Relaxed crystal structures

Cs3NiO2(O2)2 (P-1), relaxed in r2SCAN+U:
{"group": "P-1", "cell": {"a": 10.511, "b": 9.918, "c": 5.158, "alpha": 79.65, "beta": 75.39, "gamma": 61.01}, "sites": [["Ni", "1a", 0, 0, 0], ["Ni", "1b", 0, 0, 0.5], ["Cs", "2i", 0.4012, 0.8185, 0.0974], ["Cs", "2i", 0.1881, 0.2362, 0.5375], ["Cs", "2i", 0.776, 0.3865, 0.2274], ["O", "2i", 0.0895, 0.0582, 0.1948], ["O", "2i", 0.1369, 0.9668, 0.7021], ["O", "2i", 0.4972, 1.0071, 0.627], ["O", "2i", 0.029, 0.4728, 0.1103], ["O", "2i", 0.4591, 0.3686, 0.4054], ["O", "2i", 0.3624, 0.4593, 0.248]]}

Cs3NiO2(O2)2 (P-1), relaxed in r2SCAN+U:
{"group": "P-1", "cell": {"a": 10.994, "b": 10.555, "c": 5.213, "alpha": 71.69, "beta": 73.81, "gamma": 54.5}, "sites": [["Ni", "1a", 0, 0, 0], ["Ni", "1b", 0, 0, 0.5], ["Cs", "2i", 0.4027, 0.8556, 0.251], ["Cs", "2i", 0.1536, 0.2558, 0.639], ["Cs", "2i", 0.7487, 0.3943, 0.1283], ["O", "2i", 0.0785, 0.06, 0.1755], ["O", "2i", 0.1289, 0.9792, 0.6973], ["O", "2i", 0.488, -0.0363, 0.6253], ["O", "2i", 0.0559, 0.4541, 0.0768], ["O", "2i", 0.3217, 0.4254, 0.4379], ["O", "2i", 0.4303, 0.4546, 0.3383]]}

NiP2O6 (C2/c), relaxed in r2SCAN+U:
{"group": "C2/c", "cell": {"a": 9.63, "b": 8.738, "c": 4.995, "beta": 108.15}, "sites": [["Ni", "4e", 0, 0.8963, 0.25], ["P", "8f", 0.2886, 0.0915, 0.2608], ["O", "8f", 0.1246, 0.0752, 0.1618], ["O", "8f", 0.3523, 0.2467, 0.3081], ["O", "8f", 0.3534, 0.0052, 0.043]]}

Rb3NiO2(O2)2 (P-1), relaxed in r2SCAN+U:
{"group": "P-1", "cell": {"a": 10.149, "b": 9.253, "c": 5.052, "alpha": 78.38, "beta": 74.93, "gamma": 60.17}, "sites": [["Ni", "1a", 0, 0, 0], ["Ni", "1b", 0, 0, 0.5], ["Rb", "2i", 0.3994, 0.8155, 0.091], ["Rb", "2i", 0.191, 0.2334, 0.5059], ["Rb", "2i", 0.7746, 0.3977, 0.2281], ["O", "2i", 0.091, 0.0677, 0.1894], ["O", "2i", 0.1471, 0.954, 0.7019], ["O", "2i", 0.4934, 0.0137, 0.6282], ["O", "2i", 0.0093, 0.5009, 0.1252], ["O", "2i", 0.47, 0.3765, 0.3867], ["O", "2i", 0.3517, 0.4548, 0.2534]]}
